Relaxed surfaces of CeHfO4 (C2/c)

Miller indices refer to the conventional cell with roughly a = 7.2 Å, b = 11.0 Å, c = 5.2 Å, beta = 130.8°. A slab's termination, or an adsorbate's site, needn't be the most stable one. Unless it was free, the lattice is the bulk crystal's, which may come from another functional.

A (010) slab with H2O added as an adsorbate (4 Ce, 2 H, 4 Hf and 17 O atoms), relaxed in r2SCAN with the first 16 atoms held:
27
Lattice="5.2115 0 0 -0.5003 5.3778 0 0 0 25.8455" pbc="T T F"
O 4.948 1.247 6.608
O 2.368 4.131 6.608
Ce 1.053 2.689 7.458
Hf 3.909 0 7.761
O 2.457 1.252 8.498
O -0.352 4.126 8.498
O -0.104 1.327 9.271
O 2.209 4.051 9.271
Hf 1.303 0 9.97
Ce 3.658 2.689 10.408
O 2.548 0.945 11.243
O 4.769 4.432 11.243
O 5.019 1.744 12.102
O 2.298 3.634 12.102
Ce 3.909 0 12.938
Hf 1.053 2.689 13.375
O 2.486 1.394 14.089
O -0.352 4.013 14.08
O 2.213 3.991 14.78
O -0.083 1.46 14.881
Hf 3.657 2.732 15.53
Ce 1.352 0.008 15.944
O 4.601 4.025 16.75
O 2.555 1.594 16.761
O 2.085 4.223 17.833
H 3.056 4.342 17.772
H 1.969 3.257 17.855

A (010) slab with H2O added as an adsorbate (4 Ce, 2 H, 4 Hf and 17 O atoms), relaxed in r2SCAN with the first 16 atoms held:
27
Lattice="5.2115 0 0 -0.5003 5.3778 0 0 0 25.8455" pbc="T T F"
O 4.948 1.247 6.608
O 2.368 4.131 6.608
Ce 1.053 2.689 7.458
Hf 3.909 0 7.761
O 2.457 1.252 8.498
O -0.352 4.126 8.498
O -0.104 1.327 9.271
O 2.209 4.051 9.271
Hf 1.303 0 9.97
Ce 3.658 2.689 10.408
O 2.548 0.945 11.243
O 4.769 4.432 11.243
O 5.019 1.744 12.102
O 2.298 3.634 12.102
Ce 3.909 0 12.938
Hf 1.053 2.689 13.375
O 2.482 1.388 14.082
O -0.352 4.015 14.077
O 2.205 3.985 14.796
O -0.083 1.452 14.878
Hf 3.652 2.725 15.534
Ce 1.34 0.003 15.936
O 2.549 1.607 16.742
O 4.569 4.036 16.747
H 3.092 4.314 17.809
O 2.204 4.659 18.043
H 2.884 0.218 18.219

A (010) slab with NH3 added as an adsorbate (4 Ce, 3 H, 4 Hf, 1 N and 16 O atoms), relaxed in r2SCAN with the first 16 atoms held:
28
Lattice="5.2115 0 0 -0.5003 5.3778 0 0 0 25.8455" pbc="T T F"
O 4.948 1.247 6.608
O 2.368 4.131 6.608
Ce 1.053 2.689 7.458
Hf 3.909 0 7.761
O 2.457 1.252 8.498
O -0.352 4.126 8.498
O -0.104 1.327 9.271
O 2.209 4.051 9.271
Hf 1.303 0 9.97
Ce 3.658 2.689 10.408
O 2.548 0.945 11.243
O 4.769 4.432 11.243
O 5.019 1.744 12.102
O 2.298 3.634 12.102
Ce 3.909 0 12.938
Hf 1.053 2.689 13.375
O 2.456 1.36 14.077
O 4.838 3.993 14.087
O -0.106 1.397 14.795
O 2.195 3.918 14.876
Hf 3.662 2.648 15.547
Ce 0.761 5.37 15.918
O 2.723 1.355 16.749
O 4.767 3.782 16.766
H 4.322 0.916 18.011
N 0.116 1.074 18.036
H 0.259 2.081 18.055
H 0.502 0.669 18.879

A (010) slab (4 Ce, 4 Hf and 16 O atoms), relaxed in r2SCAN with the first 16 atoms held:
24
Lattice="5.2115 0 0 -0.5003 5.3778 0 0 0 25.8455" pbc="T T F"
O 4.948 1.247 6.608
O 2.368 4.131 6.608
Ce 1.053 2.689 7.458
Hf 3.909 0 7.761
O 2.457 1.252 8.498
O -0.352 4.126 8.498
O -0.104 1.327 9.271
O 2.209 4.051 9.271
Hf 1.303 0 9.97
Ce 3.658 2.689 10.408
O 2.548 0.945 11.243
O 4.769 4.432 11.243
O 5.019 1.744 12.102
O 2.298 3.634 12.102
Ce 3.909 0 12.938
Hf 1.053 2.689 13.375
O 2.46 1.361 14.074
O -0.354 4.016 14.074
O -0.1 1.436 14.847
O 2.206 3.939 14.849
Hf 3.658 2.685 15.586
Ce 0.802 5.374 15.887
O 2.62 1.439 16.738
O 4.696 3.933 16.737
